Relaxed structures from a DFT study of a vacancy of Mo in free-standing monolayer MoSSe (Janus 2H)

They can include metastable forms and reference structures, such as a clean host or a free molecule. Learned potentials proposed many of the starting structures, and made any amorphous part.

A slab (Mo35S36Se36, charge -1, net moment 5 μB), relaxed in HSE06:
107
Lattice="19.289 0 0 -9.6445 16.7047 0 0 0 19" pbc="T T F"
Se 3.19 1.841 7.946
Se 16.098 1.842 7.946
Se 6.419 1.856 7.906
Se 9.644 1.859 7.896
Se 12.87 1.856 7.906
Se -1.599 4.638 7.898
Se 1.598 4.638 7.898
Se 4.817 4.631 7.906
Se 8.035 4.639 7.9
Se 11.254 4.639 7.9
Se 14.472 4.631 7.906
Se -3.216 7.423 7.887
Se 0 7.427 7.885
Se 3.216 7.423 7.887
Se 6.433 7.423 7.896
Se 9.645 7.427 7.9
Se 12.856 7.423 7.896
Se -4.824 10.208 7.888
Se -1.608 10.208 7.878
Se 1.608 10.208 7.878
Se 4.825 10.209 7.887
Se 8.043 10.218 7.906
Se 11.246 10.218 7.907
Se -6.427 13.001 7.898
Se -3.213 12.991 7.886
Se 0 12.993 7.878
Se 3.213 12.992 7.885
Se 6.428 13.002 7.898
Se 9.645 13.021 7.946
Se -4.828 15.77 7.898
Se -1.608 15.778 7.888
Se 1.609 15.779 7.888
Se 4.829 15.77 7.898
Se -0.001 1.8 7.996
Se -8.086 15.804 7.997
Se 8.086 15.805 7.996
Mo -1.611 2.834 9.623
Mo 1.61 2.834 9.623
Mo 4.82 2.783 9.598
Mo 8.036 2.782 9.58
Mo 11.252 2.782 9.58
Mo 14.468 2.783 9.598
Mo -3.213 5.581 9.58
Mo 0 5.587 9.58
Mo 3.213 5.581 9.58
Mo 6.427 5.569 9.58
Mo 9.645 5.568 9.58
Mo 12.862 5.569 9.58
Mo -4.819 8.354 9.571
Mo -1.607 8.36 9.565
Mo 1.607 8.36 9.565
Mo 4.819 8.354 9.571
Mo 8.036 8.354 9.58
Mo 11.254 8.354 9.581
Mo -6.417 11.132 9.581
Mo -3.208 11.133 9.565
Mo 0 11.137 9.56
Mo 3.209 11.133 9.565
Mo 6.418 11.132 9.58
Mo 9.644 11.139 9.598
Mo -7.995 13.892 9.624
Mo -4.806 13.911 9.58
Mo -1.601 13.917 9.565
Mo 1.601 13.917 9.565
Mo 4.806 13.912 9.58
Mo 7.996 13.894 9.624
Mo -6.384 16.682 9.624
Mo -3.205 16.696 9.58
Mo 0 16.701 9.571
Mo 3.205 16.697 9.58
Mo 6.385 16.682 9.624
S 6.436 1.849 11.1
S 12.853 1.849 11.1
S 0 1.857 11.053
S 3.207 1.852 11.121
S 9.644 1.851 11.091
S 16.082 1.852 11.121
S 4.819 4.649 11.1
S 8.036 4.64 11.094
S 11.253 4.64 11.094
S 14.47 4.649 11.1
S -1.605 4.688 11.117
S 1.605 4.688 11.117
S -3.211 7.438 11.088
S 0 7.446 11.086
S 3.212 7.438 11.088
S 6.425 7.427 11.091
S 9.645 7.425 11.094
S 12.864 7.427 11.091
S -4.808 10.204 11.089
S -1.602 10.211 11.08
S 1.602 10.211 11.08
S 4.809 10.205 11.088
S 8.028 10.206 11.1
S 11.261 10.207 11.1
S -6.386 12.97 11.118
S -3.196 12.981 11.087
S 0 12.986 11.08
S 3.196 12.982 11.087
S 6.387 12.971 11.117
S 9.645 13.002 11.122
S -8.036 15.776 11.052
S -4.781 15.75 11.118
S -1.597 15.767 11.088
S 1.598 15.767 11.088
S 4.782 15.751 11.118
S 8.035 15.776 11.055

A slab (Mo35S36Se36, charge -1, net moment 3 μB), relaxed in HSE06:
107
Lattice="19.289 0 0 -9.6445 16.7047 0 0 0 19" pbc="T T F"
Se -4.824 10.204 7.848
Se -1.609 10.215 7.841
Se 1.609 10.215 7.84
Se 4.824 10.203 7.847
Se -3.22 12.996 7.843
Se 0 13.001 7.834
Se 3.22 12.996 7.842
Se -1.618 15.785 7.846
Se 1.618 15.785 7.845
Se 6.395 1.86 7.878
Se 9.644 1.86 7.858
Se 12.894 1.86 7.877
Se 4.802 4.621 7.888
Se 8.029 4.631 7.868
Se 11.26 4.631 7.867
Se 14.487 4.621 7.887
Se -1.598 4.655 7.905
Se 1.599 4.654 7.905
Se -3.214 7.428 7.859
Se 0 7.437 7.862
Se 3.214 7.428 7.86
Se 6.427 7.409 7.864
Se 9.645 7.41 7.864
Se 12.862 7.409 7.864
Se 8.039 10.194 7.866
Se 11.25 10.194 7.866
Se -6.43 12.981 7.858
Se 6.43 12.981 7.856
Se 9.645 12.976 7.883
Se -8.11 15.756 7.938
Se -4.867 15.779 7.877
Se 4.867 15.779 7.876
Se 8.11 15.755 7.936
Se 0 1.843 8.021
Se 3.142 1.833 7.959
Se 16.147 1.833 7.958
Mo 8.031 2.774 9.546
Mo 11.258 2.774 9.546
Mo 9.645 5.555 9.546
Mo 8.035 8.338 9.545
Mo 11.254 8.338 9.545
Mo -4.82 8.357 9.539
Mo -1.607 8.376 9.536
Mo 1.608 8.376 9.536
Mo 4.821 8.357 9.538
Mo -6.42 11.12 9.541
Mo -3.212 11.14 9.525
Mo 0 11.149 9.519
Mo 3.212 11.14 9.524
Mo 6.42 11.12 9.54
Mo -4.816 13.906 9.54
Mo -1.606 13.922 9.521
Mo 1.606 13.922 9.52
Mo 4.816 13.906 9.538
Mo -3.218 16.698 9.541
Mo 0 16.701 9.528
Mo 3.218 16.698 9.54
Mo 4.803 2.777 9.585
Mo 14.487 2.777 9.584
Mo -3.219 5.601 9.566
Mo 0 5.623 9.576
Mo 3.219 5.601 9.566
Mo 6.424 5.558 9.553
Mo 12.865 5.558 9.552
Mo 9.645 11.115 9.555
Mo 8.018 13.868 9.568
Mo 11.271 13.868 9.57
Mo -6.437 16.66 9.624
Mo 6.437 16.66 9.623
Mo -1.574 2.867 9.655
Mo 1.575 2.867 9.656
S -1.603 10.231 11.044
S 1.604 10.231 11.044
S -3.2 12.987 11.045
S 0 12.999 11.036
S 3.201 12.987 11.044
S -8.041 15.747 11.035
S 8.04 15.747 11.035
S -1.602 15.769 11.045
S 1.603 15.769 11.044
S 3.193 1.837 11.122
S 6.431 1.841 11.07
S 9.645 1.843 11.053
S 12.859 1.841 11.069
S 16.096 1.836 11.121
S 4.819 4.646 11.081
S 8.037 4.629 11.062
S 11.253 4.628 11.062
S 14.47 4.646 11.081
S -1.619 4.747 11.119
S 1.619 4.747 11.119
S 6.424 7.42 11.059
S 9.645 7.411 11.06
S 12.865 7.42 11.059
S -3.215 7.461 11.064
S 0 7.484 11.069
S 3.216 7.462 11.064
S -4.81 10.208 11.052
S 4.81 10.209 11.052
S 8.028 10.191 11.061
S 11.261 10.19 11.062
S -6.4 12.961 11.072
S 6.4 12.961 11.071
S 9.644 12.971 11.077
S -4.79 15.743 11.075
S 4.79 15.743 11.073
S 0 2.032 11.166

A slab (Mo35S36Se36, charge -2, net moment 2 μB), relaxed in r2SCAN+rVV10:
107
Lattice="19.4219 0 0 -9.7109 16.8198 0 0 0 19" pbc="T T F"
Se 6.43 1.876 7.74
Se 9.711 1.876 7.708
Se 12.992 1.876 7.74
Se 8.079 4.671 7.714
Se 11.343 4.672 7.714
Se -3.22 7.451 7.736
Se 3.221 7.451 7.736
Se 6.467 7.468 7.712
Se 9.711 7.479 7.702
Se 12.955 7.468 7.712
Se -4.845 10.268 7.696
Se -1.612 10.258 7.704
Se 1.612 10.258 7.704
Se 4.845 10.268 7.696
Se 8.097 10.297 7.705
Se 11.325 10.297 7.705
Se -6.453 13.082 7.714
Se -3.224 13.074 7.692
Se 0 13.072 7.689
Se 3.224 13.074 7.692
Se 6.454 13.083 7.714
Se -8.014 15.878 7.744
Se -4.847 15.891 7.739
Se -1.617 15.887 7.697
Se 1.617 15.887 7.697
Se 4.846 15.891 7.738
Se 8.016 15.88 7.745
Se 4.815 4.653 7.767
Se 14.607 4.653 7.767
Se 0 7.437 7.771
Se 9.711 13.152 7.75
Se 3.101 1.855 7.87
Se 16.32 1.855 7.87
Se -1.572 4.607 7.858
Se 1.572 4.607 7.858
Se -0.002 0.979 9.4
Mo 8.089 2.804 9.403
Mo 11.333 2.804 9.402
Mo 6.47 5.608 9.414
Mo 9.711 5.61 9.394
Mo 12.952 5.608 9.414
Mo -4.849 8.414 9.4
Mo -1.619 8.422 9.426
Mo 1.619 8.422 9.425
Mo 4.85 8.414 9.4
Mo 8.093 8.418 9.39
Mo 11.33 8.418 9.39
Mo -6.451 11.198 9.392
Mo -3.223 11.207 9.387
Mo 0 11.21 9.389
Mo 3.224 11.207 9.387
Mo 6.451 11.198 9.391
Mo 9.711 11.235 9.4
Mo -8.031 14.01 9.432
Mo -4.812 13.996 9.401
Mo -1.606 14.007 9.383
Mo 1.606 14.007 9.383
Mo 4.812 13.996 9.4
Mo 8.032 14.011 9.432
Mo -3.203 16.808 9.414
Mo 0 16.813 9.389
Mo 3.204 16.808 9.413
Mo 4.84 2.796 9.468
Mo 14.582 2.796 9.468
Mo -3.233 5.634 9.475
Mo 0 5.636 9.53
Mo 3.233 5.634 9.475
Mo -6.408 16.759 9.499
Mo 6.408 16.759 9.498
Mo -1.64 2.908 9.683
Mo 1.639 2.908 9.683
S 6.498 1.861 10.944
S 9.711 1.863 10.914
S 12.924 1.861 10.943
S 8.1 4.675 10.922
S 11.322 4.675 10.922
S 6.48 7.489 10.919
S 9.711 7.483 10.91
S 12.942 7.489 10.92
S -4.841 10.279 10.917
S -1.615 10.298 10.926
S 1.615 10.298 10.925
S 4.842 10.279 10.917
S 8.09 10.287 10.911
S 11.332 10.288 10.911
S -6.42 13.042 10.928
S 6.42 13.042 10.927
S -3.203 13.062 10.918
S 0 13.075 10.91
S 3.203 13.062 10.918
S 9.711 13.116 10.924
S -1.591 15.867 10.921
S 1.592 15.867 10.92
S 3.289 1.823 11.05
S 4.875 4.685 10.966
S 14.547 4.685 10.966
S -3.252 7.523 10.956
S 0 7.546 10.983
S 3.253 7.523 10.956
S -7.978 15.817 10.96
S -4.762 15.835 10.96
S 4.763 15.835 10.96
S 7.978 15.818 10.96
S 16.133 1.823 11.05
S -1.661 4.81 11.104
S 1.661 4.81 11.104
S 0 2.1 11.311

A slab (Mo35S36Se36, charge -2), relaxed in r2SCAN+rVV10:
107
Lattice="19.4219 0 0 -9.7109 16.8198 0 0 0 19" pbc="T T F"
Se 9.711 7.497 7.749
Se -4.839 10.265 7.749
Se 4.839 10.264 7.747
Se -3.213 13.067 7.747
Se -0.001 13.059 7.745
Se 3.212 13.067 7.744
Se -1.609 15.878 7.749
Se 1.607 15.878 7.747
Se 6.458 1.873 7.781
Se 9.71 1.873 7.754
Se 12.963 1.874 7.779
Se 4.833 4.667 7.803
Se 8.086 4.681 7.756
Se 11.335 4.682 7.756
Se 14.588 4.668 7.803
Se -3.219 7.441 7.778
Se 0 7.404 7.814
Se 3.219 7.44 7.778
Se 6.473 7.482 7.757
Se 12.95 7.483 7.758
Se -1.609 10.243 7.757
Se 1.609 10.242 7.756
Se 8.103 10.324 7.755
Se 11.321 10.324 7.756
Se -6.426 13.078 7.761
Se 6.426 13.078 7.756
Se 9.713 13.222 7.826
Se -7.963 15.87 7.776
Se -4.821 15.893 7.785
Se 4.819 15.893 7.78
Se 7.96 15.87 7.765
Se 3.168 1.86 7.859
Se 16.253 1.862 7.856
Se -1.592 4.563 7.903
Se 1.592 4.562 7.903
Se -0.004 1.002 9.266
Mo 8.099 2.811 9.447
Mo 11.322 2.811 9.446
Mo 9.711 5.623 9.438
Mo -4.846 8.407 9.448
Mo 4.846 8.407 9.447
Mo 8.095 8.438 9.437
Mo 11.327 8.438 9.437
Mo -6.447 11.201 9.444
Mo -3.217 11.198 9.44
Mo 0 11.194 9.442
Mo 3.217 11.198 9.438
Mo 6.447 11.201 9.441
Mo 9.711 11.271 9.45
Mo -1.6 14.001 9.439
Mo 1.6 14.002 9.438
Mo 4.799 13.996 9.449
Mo 0 16.81 9.441
Mo 3.35 0.006 9.527
Mo 16.072 0.007 9.52
Mo 4.866 2.804 9.5
Mo 14.555 2.804 9.498
Mo -3.237 5.619 9.511
Mo 3.237 5.618 9.511
Mo 6.481 5.619 9.456
Mo 12.941 5.62 9.456
Mo -1.617 8.398 9.471
Mo 1.617 8.398 9.47
Mo -4.799 13.996 9.453
Mo -7.962 14.058 9.491
Mo 7.962 14.058 9.486
Mo -3.187 16.805 9.464
Mo 3.187 16.805 9.462
Mo 0 5.584 9.557
Mo 1.716 2.805 9.693
Mo 17.703 2.806 9.693
S 6.516 1.868 10.985
S 9.711 1.867 10.962
S 12.906 1.867 10.983
S 4.887 4.692 11.004
S 8.105 4.685 10.966
S 11.317 4.685 10.966
S 14.535 4.691 11.003
S -3.248 7.5 11.001
S 0 7.495 11.017
S 3.248 7.5 11
S 6.485 7.498 10.964
S 9.711 7.499 10.956
S 12.937 7.498 10.965
S -4.837 10.271 10.966
S -1.611 10.275 10.976
S 1.613 10.275 10.975
S 4.838 10.272 10.964
S 8.096 10.311 10.96
S 11.325 10.31 10.961
S -6.394 13.04 10.985
S 6.394 13.042 10.98
S -3.194 13.056 10.973
S 0.001 13.062 10.965
S 3.196 13.057 10.97
S 9.71 13.185 10.953
S -7.97 15.834 10.969
S -4.753 15.848 11.012
S 4.755 15.849 11.007
S 7.975 15.836 10.958
S -1.585 15.863 10.977
S 1.586 15.863 10.975
S 3.351 1.844 11.104
S 16.069 1.841 11.102
S -1.663 4.735 11.109
S 1.662 4.734 11.109
S -0.001 1.974 11.256

A slab (Mo35S36Se36, charge -2, net moment 2 μB), relaxed in r2SCAN+rVV10:
107
Lattice="19.4219 0 0 -9.7109 16.8198 0 0 0 19" pbc="T T F"
Se 6.445 1.87 7.847
Se 9.712 1.872 7.83
Se 12.978 1.87 7.848
Se 8.086 4.666 7.835
Se 11.336 4.666 7.835
Se -3.235 7.469 7.822
Se 0 7.473 7.824
Se 3.235 7.469 7.822
Se 6.474 7.465 7.828
Se 9.711 7.472 7.829
Se 12.948 7.465 7.828
Se -4.852 10.27 7.809
Se -1.617 10.274 7.803
Se 1.617 10.275 7.803
Se 4.852 10.271 7.809
Se 8.099 10.287 7.829
Se 11.323 10.287 7.829
Se -6.46 13.072 7.827
Se -3.229 13.077 7.804
Se 0 13.08 7.8
Se 3.23 13.078 7.805
Se 6.46 13.073 7.829
Se -8.041 15.849 7.829
Se -4.858 15.884 7.843
Se -1.618 15.887 7.812
Se 1.619 15.887 7.813
Se 4.86 15.884 7.846
Se 8.047 15.852 7.84
Se 3.164 1.842 7.923
Se 16.259 1.841 7.927
Se 4.837 4.648 7.853
Se 14.585 4.648 7.854
Se -1.607 4.662 7.879
Se 1.608 4.664 7.878
Se 9.71 13.13 7.865
Se 0 1.799 8.035
Mo 8.088 2.798 9.524
Mo 11.334 2.797 9.524
Mo -3.242 5.633 9.539
Mo 3.243 5.633 9.538
Mo 6.469 5.601 9.526
Mo 9.711 5.603 9.52
Mo 12.953 5.601 9.526
Mo -4.85 8.412 9.509
Mo -1.616 8.423 9.507
Mo 1.617 8.423 9.506
Mo 4.85 8.412 9.509
Mo 8.092 8.41 9.515
Mo 11.33 8.41 9.515
Mo -6.454 11.192 9.511
Mo -3.226 11.208 9.496
Mo 0 11.213 9.491
Mo 3.226 11.208 9.496
Mo 6.454 11.192 9.512
Mo 9.711 11.223 9.524
Mo -8.034 14.011 9.543
Mo -4.823 13.993 9.51
Mo -1.61 14.008 9.496
Mo 1.61 14.008 9.496
Mo 4.823 13.993 9.512
Mo 8.035 14.011 9.547
Mo -3.213 16.81 9.521
Mo 0 16.811 9.508
Mo 3.213 16.81 9.523
Mo 4.84 2.792 9.559
Mo 14.583 2.792 9.561
Mo -1.576 2.864 9.642
Mo 1.576 2.865 9.64
Mo 0 5.653 9.55
Mo -6.455 16.754 9.583
Mo 6.455 16.753 9.589
S 9.711 1.858 11.037
S 8.093 4.669 11.043
S 11.329 4.669 11.044
S -3.236 7.506 11.042
S 0 7.526 11.049
S 3.237 7.506 11.042
S 6.47 7.479 11.035
S 9.711 7.476 11.037
S 12.952 7.479 11.036
S -4.837 10.273 11.03
S -1.612 10.289 11.023
S 1.612 10.289 11.023
S 4.837 10.273 11.03
S 8.089 10.281 11.037
S 11.334 10.28 11.037
S -6.426 13.043 11.042
S 6.425 13.042 11.044
S -3.209 13.064 11.029
S 0 13.073 11.02
S 3.209 13.063 11.03
S 9.712 13.114 11.043
S -8.022 15.841 11.031
S 8.016 15.837 11.043
S -1.602 15.867 11.033
S 1.601 15.867 11.033
S 3.214 1.836 11.094
S 16.208 1.837 11.098
S 6.479 1.857 11.055
S 12.943 1.857 11.056
S 4.854 4.676 11.061
S 14.568 4.677 11.062
S -1.631 4.771 11.095
S 1.631 4.77 11.094
S -4.793 15.848 11.051
S 4.791 15.847 11.054
S 0.001 2.066 11.2

A slab (Mo35S36Se36, charge -2, net moment 2 μB), relaxed in r2SCAN+rVV10:
107
Lattice="19.4219 0 0 -9.7109 16.8198 0 0 0 19" pbc="T T F"
Se 0 13.07 7.849
Se 3.236 1.846 7.913
Se 16.189 1.843 7.916
Se 6.477 1.871 7.874
Se 9.711 1.873 7.866
Se 12.946 1.87 7.874
Se -1.609 4.675 7.854
Se 1.61 4.674 7.855
Se 4.85 4.669 7.887
Se 8.091 4.68 7.872
Se 11.331 4.68 7.872
Se 14.573 4.668 7.887
Se -3.24 7.478 7.862
Se 0 7.464 7.876
Se 3.24 7.478 7.862
Se 6.478 7.483 7.87
Se 9.711 7.489 7.872
Se 12.944 7.483 7.869
Se -4.853 10.28 7.858
Se -1.616 10.27 7.851
Se 1.616 10.27 7.851
Se 4.853 10.28 7.859
Se 8.1 10.303 7.878
Se 11.323 10.302 7.877
Se -6.464 13.087 7.881
Se -3.225 13.071 7.853
Se 3.224 13.07 7.853
Se 6.464 13.086 7.881
Se 9.711 13.14 7.913
Se -8.011 15.874 7.888
Se -4.815 15.872 7.869
Se -1.606 15.878 7.853
Se 1.606 15.877 7.853
Se 4.813 15.871 7.87
Se 8.007 15.872 7.888
Se 0.001 1.493 8.467
Mo -3.223 11.205 9.546
Mo 0 11.204 9.542
Mo 3.223 11.205 9.546
Mo -1.605 14.004 9.544
Mo 1.605 14.004 9.544
Mo 0 16.811 9.549
Mo 4.873 2.797 9.577
Mo 8.098 2.807 9.559
Mo 11.325 2.806 9.559
Mo 14.55 2.796 9.578
Mo 1.719 2.933 9.619
Mo 17.706 2.936 9.62
Mo -3.222 5.632 9.566
Mo 0.001 5.602 9.576
Mo 3.222 5.632 9.566
Mo 6.475 5.618 9.562
Mo 9.711 5.616 9.559
Mo 12.948 5.617 9.562
Mo -4.851 8.416 9.554
Mo -1.622 8.416 9.551
Mo 1.622 8.416 9.551
Mo 4.851 8.416 9.554
Mo 8.093 8.424 9.561
Mo 11.33 8.424 9.56
Mo -6.453 11.204 9.561
Mo 6.453 11.204 9.562
Mo 9.712 11.237 9.575
Mo -8.047 14.018 9.596
Mo -4.812 14 9.557
Mo 4.811 14 9.557
Mo 8.047 14.015 9.596
Mo -6.393 16.768 9.594
Mo -3.193 16.807 9.559
Mo 3.193 16.807 9.559
Mo 6.393 16.762 9.596
S 0.001 1.554 10.659
S 3.269 1.849 11.111
S 16.156 1.847 11.11
S 6.497 1.862 11.086
S 9.711 1.863 11.075
S 12.925 1.862 11.087
S 4.855 4.686 11.08
S 8.094 4.679 11.08
S 11.328 4.679 11.08
S 14.568 4.685 11.08
S -3.237 7.497 11.083
S 0 7.491 11.073
S 3.237 7.497 11.084
S 6.473 7.488 11.08
S 9.711 7.487 11.081
S 12.95 7.487 11.079
S -4.837 10.277 11.079
S -1.611 10.278 11.073
S 1.611 10.278 11.073
S 4.837 10.277 11.079
S 8.088 10.292 11.085
S 11.335 10.292 11.085
S -6.427 13.058 11.089
S -3.206 13.062 11.078
S 0 13.067 11.069
S 3.205 13.062 11.078
S 6.426 13.058 11.09
S 9.712 13.121 11.102
S -7.988 15.864 11.07
S -4.772 15.853 11.097
S -1.594 15.866 11.078
S 1.593 15.866 11.078
S 4.77 15.852 11.098
S 7.985 15.863 11.072
S -1.622 4.738 11.151
S 1.623 4.736 11.15

A slab (Mo35S36Se36, charge -2, net moment 2 μB), relaxed in HSE06:
107
Lattice="19.289 0 0 -9.6445 16.7047 0 0 0 19" pbc="T T F"
Se 6.384 1.865 7.745
Se 9.645 1.864 7.711
Se 12.905 1.865 7.745
Se 8.023 4.64 7.717
Se 11.266 4.64 7.717
Se -3.2 7.401 7.739
Se 3.2 7.401 7.739
Se 6.422 7.416 7.714
Se 9.645 7.426 7.704
Se 12.867 7.416 7.715
Se -4.813 10.198 7.698
Se -1.602 10.19 7.704
Se 1.602 10.19 7.704
Se 4.813 10.198 7.697
Se 8.041 10.225 7.708
Se 11.248 10.225 7.708
Se -6.41 12.993 7.719
Se -3.203 12.985 7.693
Se 0 12.984 7.689
Se 3.203 12.985 7.692
Se 6.41 12.993 7.719
Se -4.813 15.782 7.743
Se -1.607 15.78 7.699
Se 1.606 15.78 7.699
Se 4.812 15.782 7.742
Se 4.781 4.621 7.773
Se 14.508 4.62 7.773
Se 0 7.389 7.773
Se 9.645 13.058 7.755
Se -7.959 15.769 7.758
Se 7.959 15.77 7.758
Se 3.078 1.844 7.883
Se 16.211 1.843 7.884
Se -1.562 4.581 7.865
Se 1.562 4.581 7.865
Se -0.001 0.972 9.432
Mo 8.035 2.785 9.398
Mo 11.255 2.785 9.398
Mo 6.427 5.57 9.41
Mo 9.645 5.571 9.388
Mo 12.862 5.57 9.41
Mo -4.817 8.358 9.394
Mo -1.609 8.368 9.419
Mo 1.608 8.368 9.419
Mo 4.817 8.358 9.394
Mo 8.038 8.358 9.384
Mo 11.251 8.358 9.384
Mo -6.407 11.12 9.386
Mo -3.202 11.131 9.379
Mo 0 11.136 9.38
Mo 3.201 11.131 9.379
Mo 6.407 11.12 9.386
Mo 9.644 11.154 9.396
Mo -7.979 13.907 9.43
Mo -4.777 13.899 9.395
Mo -1.595 13.912 9.375
Mo 1.595 13.912 9.375
Mo 4.777 13.899 9.395
Mo 7.979 13.907 9.43
Mo -3.181 16.694 9.409
Mo 0 16.699 9.382
Mo 3.18 16.694 9.409
Mo 4.809 2.778 9.467
Mo 14.48 2.778 9.468
Mo -3.213 5.6 9.472
Mo 0 5.607 9.528
Mo 3.213 5.6 9.472
Mo -6.36 16.639 9.499
Mo 6.359 16.638 9.499
Mo -1.627 2.9 9.69
Mo 1.628 2.899 9.689
S 6.456 1.848 10.933
S 12.833 1.848 10.933
S 9.644 1.85 10.902
S 8.045 4.643 10.91
S 11.244 4.643 10.91
S 6.436 7.438 10.907
S 9.644 7.431 10.898
S 12.853 7.438 10.907
S -3.231 7.478 10.944
S 3.231 7.477 10.943
S -4.808 10.21 10.903
S -1.604 10.232 10.911
S 1.604 10.232 10.911
S 4.808 10.21 10.903
S 8.033 10.214 10.899
S 11.255 10.214 10.899
S -6.374 12.95 10.916
S -3.179 12.973 10.905
S 0 12.987 10.895
S 3.179 12.973 10.905
S 6.374 12.95 10.916
S 9.645 13.019 10.916
S -4.724 15.722 10.95
S 4.723 15.722 10.95
S -1.579 15.758 10.907
S 1.579 15.758 10.907
S 3.272 1.806 11.043
S 16.017 1.805 11.043
S 4.843 4.655 10.956
S 14.446 4.655 10.956
S 0 7.504 10.971
S -7.915 15.703 10.954
S 7.914 15.704 10.953
S -1.65 4.794 11.098
S 1.651 4.793 11.098
S 0 2.101 11.311

A slab (Mo35S36Se36, charge -2, net moment 2 μB), relaxed in HSE06:
107
Lattice="19.289 0 0 -9.6445 16.7047 0 0 0 19" pbc="T T F"
Se 6.393 1.862 7.825
Se 9.645 1.862 7.804
Se 12.896 1.862 7.825
Se 4.798 4.615 7.837
Se 8.028 4.634 7.809
Se 11.261 4.633 7.809
Se 14.491 4.614 7.836
Se -3.21 7.415 7.801
Se 0 7.42 7.808
Se 3.21 7.415 7.801
Se 6.426 7.41 7.8
Se 9.644 7.416 7.795
Se 12.863 7.41 7.799
Se -4.816 10.198 7.777
Se -1.605 10.204 7.776
Se 1.604 10.204 7.776
Se 4.815 10.198 7.777
Se 8.038 10.21 7.788
Se 11.25 10.21 7.788
Se -6.406 12.978 7.782
Se -3.206 12.99 7.772
Se -0.001 12.993 7.77
Se 3.204 12.989 7.771
Se 6.405 12.976 7.781
Se 9.645 13.029 7.803
Se -7.969 15.732 7.771
Se 7.964 15.729 7.766
Se -4.834 15.781 7.817
Se -1.61 15.783 7.785
Se 1.609 15.783 7.784
Se 4.832 15.78 7.816
Se 3.129 1.833 7.92
Se 16.161 1.832 7.919
Se -1.59 4.627 7.873
Se 1.591 4.627 7.873
Se 0.001 1.721 8.113
Mo 4.806 2.776 9.538
Mo 8.033 2.779 9.49
Mo 11.257 2.779 9.49
Mo 14.484 2.775 9.537
Mo -3.22 5.597 9.515
Mo 0 5.623 9.536
Mo 3.22 5.598 9.516
Mo 6.424 5.563 9.493
Mo 9.645 5.565 9.483
Mo 12.865 5.563 9.493
Mo -4.818 8.357 9.472
Mo -1.606 8.371 9.476
Mo 1.606 8.371 9.477
Mo 4.817 8.357 9.473
Mo 8.037 8.351 9.472
Mo 11.252 8.351 9.472
Mo -6.411 11.117 9.465
Mo -3.205 11.134 9.457
Mo 0 11.141 9.455
Mo 3.205 11.134 9.457
Mo 6.41 11.117 9.465
Mo 9.644 11.144 9.468
Mo -7.985 13.905 9.472
Mo -4.792 13.898 9.467
Mo -1.6 13.915 9.458
Mo 1.599 13.915 9.458
Mo 4.79 13.897 9.466
Mo 7.983 13.903 9.47
Mo -3.194 16.697 9.487
Mo 0 16.698 9.471
Mo 3.194 16.697 9.486
Mo -1.562 2.862 9.644
Mo 1.565 2.862 9.645
Mo -6.411 16.638 9.56
Mo 6.41 16.635 9.558
S 6.438 1.843 11.018
S 9.645 1.845 10.995
S 12.852 1.843 11.017
S 4.825 4.649 11.029
S 8.039 4.638 11.002
S 11.25 4.638 11.002
S 14.465 4.648 11.028
S 6.429 7.433 10.991
S 9.645 7.428 10.989
S 12.86 7.432 10.991
S -3.218 7.464 11.004
S 0 7.489 11.017
S 3.218 7.464 11.005
S -4.808 10.209 10.982
S -1.603 10.227 10.981
S 1.602 10.227 10.981
S 4.807 10.209 10.982
S 8.036 10.213 10.981
S 11.253 10.213 10.98
S -6.394 12.96 10.985
S -3.191 12.977 10.982
S 0 12.988 10.975
S 3.19 12.977 10.982
S 6.393 12.96 10.985
S 9.644 13.026 10.967
S -7.98 15.741 10.972
S -4.76 15.733 11.007
S 4.759 15.732 11.007
S 7.982 15.742 10.966
S -1.592 15.76 10.989
S 1.591 15.759 10.989
S 3.2 1.816 11.073
S 16.091 1.814 11.071
S -1.623 4.761 11.08
S 1.624 4.761 11.081
S 0 2.109 11.234
